Relaxed structures: NaInOS

One point defect at a time was put into NaInOS: O vacancy; In-on-Na antisite. The perfect cell has 32 atoms. Its lattice was held, and the atoms relaxed.

NaInOS (Pmm2), relaxed in PBE (VASP):
{"group": "Pmm2", "cell": {"a": 3.6, "b": 3.954, "c": 5.989}, "sites": [["In", "1a", 0, 0, 0.0282], ["Na", "1d", 0.5, 0.5, 0.4368], ["O", "1c", 0.5, 0, 0.222], ["S", "1b", 0, 0.5, 0.7832]]}

A neutral O vacancy in NaInOS (Pmm2), 32-atom cell, relaxed in PBE (VASP):
{"group": "Fmm2", "cell": {"a": 14.401, "b": 15.818, "c": 11.977}, "sites": [["In", "8d", 0.1175, 0, 0.6011], ["In", "8d", 0.1261, 0, 0.1132], ["In", "16e", 0.1256, 0.2498, 0.6132], ["Na", "8c", 0, 0.1215, 0.9065], ["Na", "8c", 0, 0.1441, 0.3967], ["Na", "16e", 0.248, 0.1244, 0.9085], ["O", "4a", 0, 0, 0.0181], ["O", "8b", 0.25, 0.25, 0.0152], ["O", "8c", 0, 0.2455, 0.0169], ["O", "8d", 0.2495, 0, 0.0151], ["S", "16e", 0.1246, 0.1231, 0.7319], ["S", "16e", 0.1273, 0.1251, 0.236]]}

A neutral In-on-Na antisite in NaInOS (Pmm2), 32-atom cell, relaxed in PBE (VASP):
{"group": "Fmm2", "cell": {"a": 14.401, "b": 15.818, "c": 11.977}, "sites": [["In", "4a", 0, 0, 0.5326], ["In", "16e", 0.1243, 0.1268, 0.2365], ["In", "16e", 0.1268, 0.1238, 0.7337], ["Na", "4a", 0, 0, 0.0317], ["Na", "8b", 0.25, 0.25, 0.0313], ["Na", "8c", 0, 0.2454, 0.0299], ["Na", "8d", 0.2485, 0, 0.0345], ["O", "8c", 0, 0.1233, 0.1406], ["O", "8c", 0, 0.1279, 0.6353], ["O", "16e", 0.2477, 0.1252, 0.1389], ["S", "8d", 0.1251, 0, 0.3616], ["S", "8d", 0.1258, 0, 0.8592], ["S", "16e", 0.125, 0.2482, 0.8585]]}
